Relaxed crystal structures

Ba2PtZnP2 (P-6m2), relaxed in r2SCAN:
{"group": "P-6m2", "cell": {"a": 4.198, "c": 9.757}, "sites": [["Ba", "2g", 0, 0, 0.2303], ["Pt", "1c", "1/3", "2/3", 0], ["P", "1e", "2/3", "1/3", 0], ["Zn", "1f", "2/3", "1/3", 0.5], ["P", "1d", "1/3", "2/3", 0.5]]}

BaCo2P2 (I4/mmm), relaxed in PBEsol:
{"group": "I4/mmm", "cell": {"a": 3.716, "c": 12.36}, "sites": [["Ba", "2a", 0, 0, 0], ["Co", "4d", 0, 0.5, 0.25], ["P", "4e", 0, 0, 0.3434]]}

BaCuP (P-6m2), relaxed in r2SCAN:
{"group": "P-6m2", "cell": {"a": 4.176, "c": 4.614}, "sites": [["Ba", "1a", 0, 0, 0], ["Cu", "1d", "1/3", "2/3", 0.5], ["P", "1f", "2/3", "1/3", 0.5]]}

BaCaCu2P2 (P-3m1), relaxed in r2SCAN:
{"group": "P-3m1", "cell": {"a": 4.096, "c": 8.536}, "sites": [["Ba", "1a", 0, 0, 0], ["Ca", "1b", 0, 0, 0.5], ["Cu", "2d", "1/3", "2/3", 0.7231], ["P", "2d", "1/3", "2/3", 0.2739]]}

BaNiRuP2 (I-4m2), relaxed in r2SCAN:
{"group": "I-4m2", "cell": {"a": 3.877, "c": 12.683}, "sites": [["Ba", "2a", 0, 0, 0], ["Ru", "2c", 0, 0.5, 0.25], ["Ni", "2d", 0, 0.5, 0.75], ["P", "4e", 0, 0, 0.3458]]}

BaRhIrP2 (I-4m2), relaxed in r2SCAN:
{"group": "I-4m2", "cell": {"a": 3.942, "c": 12.801}, "sites": [["Ba", "2a", 0, 0, 0], ["Rh", "2c", 0, 0.5, 0.25], ["Ir", "2d", 0, 0.5, 0.75], ["P", "4e", 0, 0, 0.3502]]}
